Relaxed surfaces of Ge3Br2I4 (C2/m)

Miller indices refer to the conventional cell with roughly a = 7.2 Å, b = 12.5 Å, c = 6.8 Å, beta = 90.3°. A slab's termination, or an adsorbate's site, needn't be the most stable one. Unless it was free, the lattice is the bulk crystal's, which may come from another functional.

A (151) slab (18 Br, 27 Ge and 36 I atoms), relaxed in r2SCAN+D4:
81
Lattice="9.875 0 0 -2.9959 14.0593 0 0 0 36.3229" pbc="T T F"
I 7.411 0.908 7.025
Br 4.678 3.7 7.927
I 2.102 6.903 8.532
Ge 4.875 11.994 8.622
Ge 5.449 1.359 8.788
I -0.399 10.097 9.316
I 5.326 9.345 9.662
Ge 2.79 4.374 9.769
Br 6.707 13.084 9.977
Br 2.991 12.474 10.173
Ge 0.218 7.6 10.521
I 7.166 2.423 10.733
I 3.101 1.557 11.245
Ge 7.391 10.463 11.251
I 4.645 5.535 11.408
I 0.467 4.712 11.97
Br 1.852 8.606 12.165
Ge 4.758 13.671 12.367
Br 7.856 8.216 12.641
Ge 5.036 2.798 12.703
I -0.446 11.938 13.177
I 5.208 11.16 13.533
Ge 2.321 5.847 13.738
I -0.055 1.017 13.813
I 5.653 0.22 14.191
Ge -0.079 9.272 14.315
Br 7.207 4.03 14.775
Br 3.042 3.617 14.911
Ge -2.493 12.45 15.221
I 4.699 7.407 15.388
I 0.399 6.551 15.677
Ge 7.726 1.748 15.91
I 2.106 10.563 16.091
I -2.055 9.756 16.424
Ge 5.15 4.817 16.644
Br -0.593 13.544 16.919
Br 5.423 13.058 17.263
Ge 2.689 8.024 17.427
I -0.078 2.875 17.62
I 5.659 2.077 17.988
Ge 0 11.082 18.161
I 7.211 6.028 18.334
I 3.074 5.231 18.703
Ge 0.307 0.081 18.896
Br 4.452 9.107 19.06
Br 0.593 8.621 19.403
Ge 7.721 3.288 19.679
I 2.055 12.409 19.899
I -2.106 11.601 20.232
Ge 5.145 6.357 20.413
I 2.597 1.554 20.646
I 8.172 0.699 20.935
Ge 2.493 9.714 21.102
Br -0.046 4.489 21.412
Br 5.664 4.075 21.548
Ge 0.079 12.892 22.008
I 7.218 7.885 22.132
I 3.051 7.088 22.51
Ge 0.675 2.258 22.585
I 4.667 11.004 22.79
I 0.446 10.226 23.146
Ge 7.834 5.307 23.62
Br 2.019 13.949 23.682
Ge 5.117 8.493 23.956
Br -1.852 13.558 24.158
I 2.529 3.393 24.353
I 8.226 2.57 24.915
I -0.105 6.548 25.078
Ge 2.484 11.701 25.072
I 5.705 5.682 25.59
Ge 2.778 0.505 25.802
Br 6.884 9.691 26.15
Br 3.168 9.081 26.345
Ge 0.206 3.731 26.554
I 4.549 12.819 26.661
I 0.399 12.067 27.006
Ge 7.422 6.747 27.535
Ge 5 10.171 27.701
I 0.894 1.202 27.791
Br 8.193 4.406 28.396
I 5.46 7.197 29.298

A (112) slab (8 Br, 12 Ge and 16 I atoms), relaxed in r2SCAN+D4:
36
Lattice="7.2061 0 0 -0.0774 14.1519 0 0 0 28.114" pbc="T T F"
Br 4.608 13.165 7.066
I 0.989 11.555 7.705
Ge -0.065 13.972 8.468
I 4.722 9.344 8.883
Ge 3.545 12.435 9.174
I 2.382 0.742 9.804
Br 0.996 7.811 9.955
Ge 7.05 10.052 10.404
I 5.959 13.239 10.823
I 4.632 5.548 10.933
Ge 3.381 8.646 11.436
Br 2.329 10.89 11.934
I 1.07 3.883 11.951
Ge 6.956 6.418 12.537
I 5.852 9.317 12.928
Br 4.61 1.963 13.359
Ge 3.411 4.832 13.408
I 2.256 7.364 14.034
I 1.055 0.231 14.08
Ge 7.106 2.763 14.706
Br 5.907 5.633 14.755
I 4.587 12.43 15.186
Ge 3.561 1.177 15.577
I 2.24 3.713 16.163
Br 0.904 10.858 16.18
Ge 7.059 13.101 16.678
I 5.885 2.048 17.181
I 4.481 8.509 17.291
Ge 3.39 11.695 17.71
Br 2.237 13.936 18.159
I 0.929 6.853 18.31
Ge 6.895 9.313 18.94
I 5.718 12.403 19.231
Ge 3.299 7.776 19.646
I 2.245 10.192 20.409
Br 5.832 8.583 21.048

A (100) slab (8 Br, 12 Ge and 16 I atoms), relaxed in r2SCAN+D4:
36
Lattice="6.9091 0 0 0 12.4824 0 0 0 27.606" pbc="T T F"
I 1.974 4.037 7.018
I 1.974 8.445 7.018
Br 1.968 0 7.28
Ge 0.51 2.02 8.255
Ge 0.403 6.241 8.329
Ge 0.51 10.462 8.255
I 5.312 4.165 9.517
I 5.312 8.317 9.517
Br 5.469 0 9.777
Br 1.77 6.241 10.394
I 1.912 2.097 10.609
I 1.912 10.385 10.609
Ge 6.884 0 11.811
Ge 6.77 4.203 11.877
Ge 6.77 8.279 11.877
Br 5.342 6.241 12.995
I 5.257 2.154 13.118
I 5.257 10.329 13.118
I 2.036 4.088 14.488
I 2.036 8.395 14.488
Br 1.95 0 14.611
Ge 0.523 2.038 15.729
Ge 0.523 10.444 15.729
Ge 0.409 6.241 15.795
I 5.38 4.144 16.997
I 5.38 8.338 16.997
Br 5.523 0 17.212
Br 1.823 6.241 17.829
I 1.98 2.076 18.089
I 1.98 10.406 18.089
Ge 6.89 0 19.277
Ge 6.783 4.221 19.351
Ge 6.783 8.261 19.351
Br 5.324 6.241 20.326
I 5.318 2.204 20.588
I 5.318 10.279 20.588

A (100) slab (12 Br, 18 Ge and 24 I atoms), relaxed in r2SCAN+D4:
54
Lattice="6.9091 0 0 0 12.4824 0 0 0 34.8085" pbc="T T F"
I 1.974 4.036 7.004
I 1.974 8.446 7.004
Br 1.983 0 7.274
Ge 0.519 2.025 8.23
Ge 0.519 10.458 8.23
Ge 0.367 6.241 8.346
I 5.337 4.175 9.504
I 5.337 8.308 9.504
Br 5.478 0 9.751
Br 1.756 6.241 10.423
I 1.931 2.105 10.594
I 1.931 10.378 10.594
Ge 0.002 0 11.78
Ge 6.866 4.194 11.865
Ge 6.866 8.288 11.865
Br 5.451 6.241 13.018
I 5.304 2.142 13.108
I 5.304 10.34 13.108
I 2.026 4.114 14.382
I 2.026 8.368 14.382
Br 1.895 0 14.503
Ge 0.447 2.047 15.603
Ge 0.447 10.435 15.603
Ge 0.352 6.241 15.693
I 5.407 4.15 16.833
I 5.407 8.332 16.833
Br 5.637 0 16.987
Br 1.809 6.241 17.822
I 2.039 2.091 17.975
I 2.039 10.391 17.975
Ge 0.185 0 19.116
Ge 0.09 4.194 19.205
Ge 0.09 8.289 19.205
Br 5.551 6.241 20.306
I 5.42 2.127 20.427
I 5.42 10.355 20.427
I 2.142 4.099 21.701
I 2.142 8.383 21.701
Br 1.995 0 21.79
Ge 0.58 2.047 22.943
Ge 0.58 10.435 22.943
Ge 0.535 6.241 23.029
I 5.515 4.136 24.215
I 5.515 8.346 24.215
Br 5.69 0 24.385
Br 1.968 6.241 25.058
I 2.109 2.066 25.305
I 2.109 10.416 25.305
Ge 0.17 0 26.462
Ge 0.018 4.216 26.579
Ge 0.018 8.266 26.579
Br 5.463 6.241 27.534
I 5.472 2.205 27.804
I 5.472 10.277 27.804

A (20-1) slab (8 Br, 12 Ge and 16 I atoms), relaxed in r2SCAN+D4:
36
Lattice="10.036 0 0 -2.2735 9.7751 0 0 0 27.5596" pbc="T T F"
I 0.312 4.92 6.967
I 3.041 8.357 6.967
Br 7.796 1.778 7.181
Ge -0.338 2.862 8.713
Ge 4.898 9.456 8.713
Ge 2.332 6.118 8.821
Br 0.646 7.456 10.059
I 5.299 1.08 10.156
I 7.911 4.37 10.156
I 2.025 3.707 10.802
I 4.61 6.963 10.802
Br 9.255 0.62 10.979
Ge 7.538 1.983 12.139
Ge 0.171 5.234 12.238
Ge 2.703 8.423 12.238
I 2.631 0.666 13.507
I 7.71 7.062 13.507
Br 5.181 3.856 13.689
Br 2.009 6.375 13.871
I -0.521 3.169 14.052
I 4.558 9.565 14.052
Ge 4.486 1.807 15.321
Ge 7.018 4.996 15.321
Ge -0.349 8.247 15.42
Br -2.066 9.61 16.581
I 2.579 3.268 16.757
I 5.164 6.523 16.757
I -0.722 5.861 17.404
I 1.89 9.151 17.404
Br 6.543 2.774 17.501
Ge 4.857 4.112 18.739
Ge 2.291 0.774 18.846
Ge 7.527 7.368 18.846
Br -0.607 8.452 20.378
I 4.148 1.874 20.593
I 6.877 5.31 20.593

A (20-1) slab (12 Br, 18 Ge and 24 I atoms), relaxed in r2SCAN+D4:
54
Lattice="10.036 0 0 -2.2735 9.7751 0 0 0 33.8912" pbc="T T F"
I 0.312 4.927 6.983
I 3.035 8.355 6.983
Br 7.801 1.775 7.191
Ge -0.318 2.857 8.708
Ge 4.907 9.438 8.708
Ge 2.355 6.099 8.875
Br 0.65 7.453 10.129
I 5.305 1.069 10.161
I 7.923 4.366 10.161
I 2.026 3.725 10.795
I 4.593 6.958 10.795
Br 9.275 0.605 10.958
Ge 7.546 1.977 12.108
Ge 0.108 5.275 12.204
Ge 2.649 8.475 12.204
I 2.673 0.626 13.435
I 7.758 7.03 13.435
Br 5.273 3.782 13.628
Br 1.937 6.431 13.868
I -0.536 3.158 14.034
I 4.565 9.582 14.034
Ge 4.603 1.699 15.255
Ge 7.151 4.907 15.255
Ge -0.27 8.184 15.405
I 2.602 3.259 16.642
I 5.177 6.502 16.642
Br -2.067 9.611 16.591
I -0.679 5.865 17.249
I 1.896 9.108 17.249
Br 6.564 2.757 17.3
Ge 4.768 4.184 18.487
Ge 2.169 0.894 18.636
Ge 7.383 7.46 18.636
I -0.067 2.786 19.858
I 5.034 9.21 19.858
Br 2.561 5.936 20.024
Br -0.776 8.586 20.263
I 4.098 1.966 20.457
I 6.776 5.338 20.457
Ge 1.849 3.893 21.688
Ge 4.39 7.092 21.688
Ge 9.262 0.615 21.783
Br 7.533 1.988 22.933
I -0.095 5.41 23.096
I 2.472 8.642 23.096
I 1.467 1.524 23.73
I 6.611 8.001 23.73
Br 3.848 4.914 23.762
Ge 2.143 6.268 25.016
Ge -0.41 2.93 25.183
Ge 4.816 9.51 25.183
Br 9.006 0.818 26.701
I 1.463 4.013 26.908
I 4.185 7.441 26.908

A (13-2) slab (10 Br, 15 Ge and 20 I atoms), relaxed in r2SCAN+D4:
45
Lattice="10.036 0 0 0.1556 12.4781 0 0 0 25.1352" pbc="T T F"
I 7.656 6.339 7.01
I 7.388 2.262 7.127
Br 7.546 10.529 7.324
Ge 9.639 4.45 7.599
Ge 9.975 0.213 7.687
Ge 9.884 8.502 7.734
Br 1.607 1.994 7.941
I 1.722 6.408 7.934
I 1.884 10.538 8.056
I 4.903 0.164 9.569
I 4.937 8.475 9.632
Br 5.112 4.427 9.733
Ge 6.995 2.207 9.847
Ge 7.1 10.543 9.775
Ge 6.931 6.323 10.078
Br 9.222 8.468 10.175
I 9.214 4.323 10.332
I 9.149 0.172 10.381
I 2.348 2.306 12.05
I 2.272 6.482 12.222
Br 2.669 10.624 12.227
Ge 4.391 0.202 12.568
Ge 4.444 4.212 12.58
Ge 4.494 8.671 12.555
Br 6.27 2.259 12.908
I 6.667 6.4 12.913
I 6.59 10.576 13.085
I 9.67 0.233 14.754
I 9.761 8.559 14.804
Br 9.753 4.414 14.96
Ge 2.008 6.559 15.057
Ge 1.943 10.676 15.288
Ge 1.838 2.339 15.36
Br 3.826 8.455 15.403
I 4.001 4.408 15.503
I 3.88 0.24 15.566
I 7.055 2.345 17.08
I 7.216 6.474 17.201
Br 7.332 10.889 17.194
Ge 8.844 0.191 17.448
Ge 9.09 4.381 17.401
Ge 9.336 8.432 17.536
Br 1.392 2.354 17.812
I 1.551 10.621 18.008
I 1.283 6.544 18.125

A (15-1) slab (12 Br, 18 Ge and 24 I atoms), relaxed in r2SCAN+D4:
54
Lattice="10.0873 0 0 3.0379 13.8222 0 0 0 27.2522" pbc="T T F"
I 5.772 7.297 7.12
I 9.802 6.587 7.449
Ge 2.674 7.032 7.546
Br 8.145 10.474 7.927
Ge 5.609 9.861 8.027
Br 2.391 9.435 8.185
I 10.811 13.529 8.442
Ge 8.015 13.067 8.768
I 4.792 12.921 9.006
I 10.41 2.848 9.237
Ge 7.636 2.361 9.535
I 4.407 2.272 9.662
Br 2.966 6.147 9.879
Ge 9.956 5.546 9.998
Br 7.391 5.304 10.405
I 5.675 9.186 10.717
Ge 2.526 8.864 11.136
I 9.793 8.564 11.363
I 8.263 12.33 11.393
Ge 5.132 12.049 11.561
I 12.367 11.627 11.925
Br 7.798 1.681 11.953
Ge 4.573 1.372 12.295
Br 2.045 0.915 12.597
Ge 7.554 4.449 13.186
I 10.401 4.72 13.212
I 4.395 4.082 13.474
I 3.067 7.808 13.778
I 7.148 7.17 14.041
Ge 9.996 7.44 14.066
Br 5.417 10.974 14.655
Ge 2.889 10.518 14.957
I 5.182 0.263 15.327
Br 9.752 10.208 15.299
Ge 5.368 13.663 15.691
I 7.757 3.326 15.89
I 12.324 13.382 15.859
Ge 4.936 3.025 16.117
I 1.787 2.703 16.535
Br 10.159 6.585 16.847
Ge 7.593 6.343 17.254
Br 4.496 5.743 17.373
I 3.056 9.617 17.591
Ge 9.913 9.528 17.717
I 7.139 9.042 18.015
I 5.708 12.791 18.246
Ge 12.572 12.645 18.484
I 9.777 12.183 18.81
Br 5.072 2.454 19.067
Ge 1.853 2.029 19.225
Br 9.404 1.416 19.325
Ge 4.789 4.858 19.707
I 7.748 5.302 19.803
I 1.69 4.593 20.133

A (15-1) slab (18 Br, 27 Ge and 36 I atoms), relaxed in r2SCAN+D4:
81
Lattice="10.0873 0 0 3.0379 13.8222 0 0 0 33.9346" pbc="T T F"
I 5.69 7.115 7.177
I 9.727 6.39 7.465
Ge 2.592 6.929 7.507
Br 8.096 10.243 7.846
Ge 5.68 9.745 7.948
Br 2.289 9.318 8.18
I 10.832 13.561 8.487
Ge 7.976 13.2 8.819
I 4.832 12.844 8.958
I 10.452 2.759 9.389
I 4.435 2.104 9.579
Ge 7.685 2.328 9.571
Br 2.888 6.013 9.841
Ge 10.013 5.506 10.064
Br 7.365 5.289 10.556
I 5.651 9.134 10.724
Ge 2.481 8.802 11.064
I 9.759 8.484 11.264
I 8.252 12.265 11.375
Ge 5.193 11.901 11.488
I 12.339 11.543 11.823
Br 7.762 1.657 12.018
Ge 4.628 1.384 12.457
Br 2.069 0.929 12.748
Ge 7.509 4.431 13.129
I 10.441 4.716 13.197
I 4.472 4.089 13.269
I 3.007 7.813 13.775
Ge 10.115 7.442 14.002
I 7.12 7.141 14.107
Br 5.369 11.059 14.603
Ge 2.784 10.678 14.809
Br 9.812 10.207 15.091
I 5.18 0.29 15.263
Ge 5.308 13.795 15.483
I 12.354 13.459 15.659
I 7.811 3.418 16.082
I 1.839 2.763 16.411
Ge 4.938 3.106 16.371
Br 10.236 6.696 16.776
Ge 7.462 6.253 16.967
Br 4.689 5.811 17.159
I 2.998 9.744 17.524
Ge 9.986 9.4 17.563
I 7.113 9.089 17.853
I 5.609 12.871 18.276
Ge 12.654 12.534 18.451
I 9.744 12.217 18.672
Br 5.112 2.3 18.844
Ge 2.053 1.829 19.125
Br 9.556 1.448 19.332
I 7.805 5.366 19.827
Ge 4.809 5.065 19.933
I 1.831 4.694 20.16
I 4.484 7.791 20.738
I 10.453 8.418 20.665
Ge 7.415 8.076 20.806
Br 2.769 11.578 21.187
Ge 10.297 11.123 21.478
Br 7.162 10.85 21.917
I 2.585 0.963 22.111
Ge 9.732 0.606 22.446
I 6.673 0.242 22.56
I 5.165 4.023 22.67
Ge 2.356 3.705 22.871
I 9.274 3.373 23.211
Br 7.56 7.218 23.379
Ge 4.912 7.001 23.87
Br 1.949 6.494 24.094
Ge 7.239 10.179 24.364
I 10.49 10.403 24.356
I 4.473 9.748 24.546
I 3.044 13.485 24.977
Ge 9.987 13.129 25.115
I 7.13 12.768 25.448
Br 2.549 3.188 25.755
Ge 9.245 2.762 25.986
Br 6.829 2.264 26.089
Ge 2.245 5.578 26.427
I 5.197 6.117 26.469
I 9.235 5.392 26.757

A (20-3) slab (12 Br, 18 Ge and 24 I atoms), relaxed in r2SCAN+D4:
54
Lattice="12.4824 0 0 -6.2412 12.9495 0 0 0 28.1617" pbc="T T F"
I 2.196 4.191 7.066
I 10.286 4.191 7.066
Br 6.241 4.053 7.234
I 4.15 1.147 8.909
I 8.332 1.147 8.909
Br 0 1.411 8.955
Ge 4.207 3.898 8.955
Ge 8.275 3.898 8.955
Ge 0 3.894 9.08
I -4.054 10.649 10.884
I 4.054 10.649 10.884
Br 0 10.706 11.12
Ge 6.241 1.093 11.193
Ge 2.033 1.044 11.303
Ge 10.45 1.044 11.303
Br 6.241 3.57 11.407
I 2.067 3.833 11.414
I 10.415 3.833 11.414
I -2.063 7.679 12.944
I 2.063 7.679 12.944
Ge -2.06 10.557 12.893
Ge 2.06 10.557 12.893
Br 6.241 7.915 12.997
Ge 6.241 10.459 13.027
Br 0 0.798 13.09
I 4.086 0.781 13.259
I 8.396 0.781 13.259
I 4.086 4.552 14.903
I 8.396 4.552 14.903
Br 0 4.535 15.071
Ge 0 7.824 15.135
Br 0 10.368 15.165
I -4.179 10.604 15.218
I 4.179 10.604 15.218
Ge 4.181 7.726 15.269
Ge 8.301 7.726 15.269
I 2.067 1.5 16.748
I 10.415 1.5 16.748
Br 6.241 1.763 16.755
Ge -2.033 4.29 16.859
Ge 2.033 4.29 16.859
Ge 6.241 4.241 16.968
Br 6.241 7.577 17.042
I -2.188 7.634 17.278
I 2.188 7.634 17.278
Ge 0 1.44 19.081
Ge 4.207 1.436 19.207
Ge 8.275 1.436 19.207
Br 0 3.922 19.207
I 4.15 4.187 19.253
I 8.332 4.187 19.253
Br 6.241 1.28 20.928
I 2.196 1.142 21.095
I 10.286 1.142 21.095

A (20-3) slab (18 Br, 27 Ge and 36 I atoms), relaxed in r2SCAN+D4:
81
Lattice="12.4824 0 0 -6.2412 12.9495 0 0 0 33.926" pbc="T T F"
I 2.19 4.1 7.088
I 10.293 4.1 7.088
Br 6.241 3.95 7.245
I 4.131 1.092 8.977
I 8.351 1.092 8.977
Ge 4.2 3.855 8.965
Ge 8.282 3.855 8.965
Br 0 1.314 9.07
Ge 0 3.824 9.159
I -4.054 10.75 10.889
I 4.054 10.75 10.889
Br 0 10.741 11.145
Ge 6.241 1.084 11.242
Ge 2.052 0.991 11.312
Ge 10.431 0.991 11.312
Br 6.241 3.562 11.412
I 2.057 3.82 11.422
I 10.426 3.82 11.422
I -2.13 7.693 12.851
I 2.13 7.693 12.851
Ge -2.072 10.617 12.918
Ge 2.072 10.617 12.918
Br 6.241 7.894 13.025
Br 0 0.72 13.13
Ge 6.241 10.556 13.132
I 4.104 0.784 13.312
I 8.379 0.784 13.312
I 4.148 4.65 14.818
I 8.334 4.65 14.818
Br 0 4.65 15.049
Ge 0 7.781 15.024
Ge 4.169 7.603 15.06
Ge 8.313 7.603 15.06
Br 0 10.357 15.126
I -4.196 10.613 15.201
I 4.196 10.613 15.201
I 2.096 1.555 16.782
I 10.386 1.555 16.782
Br 6.241 1.739 16.925
Ge -1.961 4.571 16.963
Ge 1.961 4.571 16.963
Ge 6.241 4.571 16.963
Br 6.241 7.403 17.001
I -2.096 7.588 17.144
I 2.096 7.588 17.144
I -2.045 11.478 18.725
I 2.045 11.478 18.725
Br 6.241 11.735 18.8
Ge 0 1.362 18.902
Ge 4.169 1.539 18.866
Ge 8.313 1.539 18.866
Br 0 4.493 18.877
I 4.148 4.492 19.108
I 8.334 4.492 19.108
I 4.104 8.358 20.613
I 8.379 8.358 20.613
Br 0 8.423 20.796
Ge 0 11.536 20.794
Br 6.241 1.248 20.901
Ge -4.169 11.475 21.008
Ge 4.169 11.475 21.008
I 2.13 1.449 21.075
I 10.352 1.449 21.075
I -2.057 5.323 22.504
I 2.057 5.323 22.504
Br 6.241 5.58 22.514
Ge -2.052 8.152 22.614
Ge 2.052 8.152 22.614
Ge 6.241 8.058 22.684
Br 6.241 11.351 22.781
I -2.187 11.342 23.037
I 2.187 11.342 23.037
Ge 0 5.318 24.767
Br 0 7.828 24.856
I 4.131 8.05 24.949
I 8.351 8.05 24.949
Ge 4.2 5.288 24.961
Ge 8.282 5.288 24.961
Br 6.241 5.192 26.681
I -2.19 5.042 26.838
I 2.19 5.042 26.838

A (10-1) slab (10 Br, 15 Ge and 20 I atoms), relaxed in r2SCAN+D4:
45
Lattice="10.0873 0 0 0 12.4824 0 0 0 28.3635" pbc="T T F"
I 4.435 2.249 6.993
I 4.435 10.233 6.993
Br 4.278 6.241 7.186
Ge 4.645 4.199 8.86
Ge 4.645 8.284 8.86
Ge 4.675 0 9.201
Br 2.176 0 9.605
I 1.943 4.132 9.561
I 1.943 8.35 9.561
I 5.181 2.036 11.261
I 5.181 10.447 11.261
Br 4.937 6.241 11.427
Ge 2.29 2.071 11.78
Ge 2.491 6.241 11.76
Ge 2.29 10.411 11.78
I 9.361 2.096 12.041
I 9.361 10.386 12.041
Br 9.356 6.241 12.315
Br 2.394 0 13.685
I 2.596 4.082 13.832
I 2.596 8.4 13.832
Ge 9.674 0 14.182
Ge 9.674 4.273 14.182
Ge 9.674 8.21 14.182
I 6.666 4.082 14.532
I 6.666 8.4 14.532
Br 6.867 0 14.679
Br 9.993 6.241 16.049
I 9.988 2.096 16.322
I 9.988 10.386 16.322
Ge 6.971 2.071 16.583
Ge 6.77 6.241 16.604
Ge 6.971 10.411 16.583
Br 4.325 6.241 16.937
I 4.08 2.036 17.102
I 4.08 10.447 17.102
Br 7.085 0 18.759
I 7.318 4.132 18.803
I 7.318 8.35 18.803
Ge 4.587 0 19.162
Ge 4.617 4.199 19.503
Ge 4.617 8.284 19.503
Br 4.984 6.241 21.177
I 4.827 2.249 21.371
I 4.827 10.233 21.371

A (11-2) slab (8 Br, 12 Ge and 16 I atoms), relaxed in r2SCAN+D4:
36
Lattice="7.2061 0 0 -0.0697 14.3748 0 0 0 28.3886" pbc="T T F"
I 2.568 0.576 7.146
I 6.288 2.458 7.94
Ge 0.278 0.104 8.656
Br 2.473 4.633 9.322
Ge 3.855 1.538 9.601
I 6.064 6.388 10.006
Br 4.793 13.768 10.226
Ge 0.199 3.903 10.714
I 1.291 0.941 11.093
I 2.525 8.447 11.113
Ge 3.657 5.471 11.518
I 4.893 2.962 12.199
Br 6.134 9.957 12.208
Ge -0.017 7.653 12.636
Br 1.257 4.727 12.928
I 2.457 12.072 13.234
Ge 3.633 9.207 13.592
I 4.889 6.662 14.207
I 6.077 13.835 14.181
Ge 0.127 11.29 14.796
I 1.302 8.425 15.155
Br 2.572 1.396 15.461
Ge 3.776 12.845 15.752
I 6.142 3.161 16.19
Br 4.832 10.541 16.181
Ge 0.173 0.652 16.871
I 2.538 5.182 17.295
I 1.235 12.051 17.276
Ge 3.63 2.22 17.674
Br 6.173 6.73 18.163
I 4.902 14.11 18.383
Ge 7.18 4.585 18.788
Br 1.357 1.49 19.067
Ge 3.551 6.019 19.732
I 4.748 3.665 20.449
I 1.261 5.547 21.242

A (11-3) slab (10 Br, 15 Ge and 20 I atoms), relaxed in r2SCAN+D4:
45
Lattice="7.2061 0 0 3.5352 20.072 0 0 0 27.6372" pbc="T T F"
I 2.556 1.535 7.26
I 6.285 3.55 7.774
Ge 0.28 1.306 8.806
Br 2.397 5.824 8.768
I 6.06 7.7 9.177
Ge 3.845 2.877 9.581
I 2.467 9.885 9.929
Ge 7.435 5.35 10.208
Br 4.86 0.852 10.512
Br 6.053 11.526 10.801
Ge 3.645 7.037 10.893
I 1.287 2.486 11.109
I 2.529 13.758 11.38
Ge 7.142 9.262 11.565
I 4.829 4.644 11.901
Ge 3.606 11.126 12.192
I 6.104 15.844 12.193
Br 1.263 6.561 12.326
Br 9.612 17.501 13.103
I 4.848 8.546 13.247
Ge 7.24 13.095 13.175
I 6.142 19.616 13.683
Ge 3.682 15.078 13.819
I 8.428 10.541 13.954
I 6.187 1.539 14.39
Br 4.959 12.656 14.534
Ge 7.33 17.062 14.462
Br 2.566 3.524 15.311
I 8.466 14.313 15.445
Ge 3.758 19.031 15.446
I 6.206 5.441 15.737
Ge 3.893 0.823 16.073
I 4.836 16.399 16.257
I 2.542 7.599 16.529
Ge 7.39 3.048 16.744
Br 8.518 18.631 16.836
Br 6.176 9.233 17.125
Ge 3.6 4.735 17.429
I 1.362 0.2 17.708
Ge 7.19 7.208 18.056
I 4.976 2.385 18.46
Ge 3.549 8.779 18.831
Br 1.432 4.261 18.869
I 4.75 6.535 19.863
I 8.48 8.55 20.377

A (201) slab (8 Br, 12 Ge and 16 I atoms), relaxed in r2SCAN+D4:
36
Lattice="9.9299 0 0 -2.0844 9.7086 0 0 0 24.7631" pbc="T T F"
I 2.298 3.346 6.99
I 5.056 6.759 6.99
Br 9.767 0.131 7.169
Ge 2.448 0.624 7.48
Ge 5.204 3.819 7.514
Ge 7.75 7.184 7.48
I 5.681 0.769 7.763
I 8.286 3.993 7.763
Br 0.975 7.237 8.053
Br 4.889 4.074 9.965
I 2.245 0.841 10.212
I 7.494 7.337 10.212
Ge 5.428 1.011 10.531
Ge 7.997 4.189 10.531
Ge 0.627 7.517 10.49
Br 8.062 1.509 10.979
I 0.823 4.563 11.028
I 3.557 7.946 11.028
I 4.547 1.553 13.735
I 7.281 4.937 13.735
Br 0.043 7.99 13.784
Ge 0.108 5.31 14.233
Ge 2.676 8.488 14.233
Ge 7.478 1.982 14.273
I 0.611 2.162 14.551
I 5.86 8.658 14.551
Br 3.216 5.426 14.798
Br 7.13 2.262 16.71
I -0.181 5.506 17
I 2.424 8.73 17
Ge 2.9 5.68 17.249
Ge 0.355 2.315 17.283
Ge 5.657 8.875 17.283
Br -1.662 9.368 17.594
I 3.049 2.74 17.773
I 5.806 6.153 17.773

A (201) slab (12 Br, 18 Ge and 24 I atoms), relaxed in r2SCAN+D4:
54
Lattice="9.9299 0 0 -2.0844 9.7086 0 0 0 31.2062" pbc="T T F"
I 2.182 3.449 7.095
I 4.931 6.851 7.095
Br 9.64 0.234 7.284
Ge 2.331 0.726 7.53
Ge 7.625 7.277 7.53
Ge 5.125 3.883 7.585
I 5.554 0.884 7.764
I 8.147 4.093 7.764
Br 0.853 7.335 8.034
Br 4.859 4.098 10.079
I 2.183 0.909 10.282
I 7.415 7.383 10.282
Ge 0.54 7.588 10.489
Ge 5.304 1.108 10.582
Ge 7.875 4.29 10.582
Br 7.963 1.59 10.984
I 0.76 4.643 10.98
I 3.466 7.991 10.98
I 4.66 1.486 13.691
I 7.371 4.84 13.691
Br 0.171 7.886 13.716
Ge 0.261 5.177 14.045
Ge 2.839 8.367 14.045
Ge 7.656 1.837 14.14
I 0.687 2.099 14.281
I 5.937 8.596 14.281
Br 3.233 5.412 14.504
Br 7.378 2.062 16.703
I -0.005 5.374 16.926
I 2.59 8.586 16.926
Ge 2.955 5.636 17.067
Ge 0.421 2.297 17.161
Ge 5.688 8.815 17.161
I 3.241 2.633 17.516
I 5.951 5.987 17.516
Br -1.574 9.296 17.49
I -0.079 2.831 20.227
Br 2.649 5.884 20.222
I 5.061 9.191 20.227
Ge 2.736 3.184 20.625
Ge 5.307 6.365 20.625
Ge -1.943 9.595 20.717
I 3.196 0.09 20.924
I 8.428 6.564 20.924
Br 5.753 3.376 21.128
Br 9.759 0.138 23.172
I 2.464 3.381 23.442
I 5.057 6.59 23.442
Ge 5.487 3.591 23.622
Ge 2.987 0.197 23.677
Ge 8.28 6.747 23.677
Br 0.971 7.239 23.922
I 5.68 0.622 24.111
I 8.429 4.024 24.111

A (010) slab (12 Br, 18 Ge and 24 I atoms), relaxed in r2SCAN+D4:
54
Lattice="6.9091 0 0 0.3068 14.405 0 0 0 33.0035" pbc="T T F"
Br 5.514 4.843 7.178
Ge 6.954 6.958 7.23
Br 1.94 9.709 7.208
Ge 0.595 10.754 8.945
I 1.915 5.98 8.954
I 5.19 1.216 9.075
I 5.377 8.277 9.062
I 2.03 13.227 9.055
Ge 6.823 3.559 9.263
Ge 7.183 14.343 10.964
I 5.24 4.76 11.193
I 1.976 9.643 11.151
I 1.843 2.392 11.297
I 5.334 12.135 11.301
Ge 7.033 7.25 11.42
Br 5.474 8.301 13.144
Ge 7.101 11.042 13.279
Br 5.412 1.341 13.449
Ge 0.1 3.379 13.421
Br 1.736 6.121 13.398
Br 1.788 13.062 13.383
I 1.852 2.314 15.442
Ge 0.278 7.173 15.398
Ge 6.886 0.029 15.501
I 5.253 4.794 15.548
I 1.975 9.589 15.46
I 5.37 12.031 15.459
I 5.164 1.215 17.544
I 1.886 6.01 17.456
Ge 0.254 10.775 17.503
I 2.076 13.178 17.544
Ge 6.861 3.631 17.606
I 5.287 8.489 17.562
Br 5.403 4.683 19.605
Ge 7.039 7.425 19.583
Br 1.727 9.463 19.554
Br 5.658 12.147 19.621
Ge 0.345 14.167 19.724
Br 1.665 2.503 19.86
Ge 0.106 3.554 21.584
I 5.296 8.411 21.707
I 2.112 13.073 21.703
I 1.899 6.044 21.81
I 5.163 1.16 21.852
Ge 0.263 10.866 22.04
Ge 0.316 7.244 23.74
I 1.762 2.527 23.942
I 1.949 9.588 23.929
I 5.416 11.982 23.949
I 5.224 4.823 24.05
Ge 6.544 0.05 24.058
Br 5.199 1.095 25.796
Ge 0.185 3.846 25.773
Br 1.626 5.96 25.825
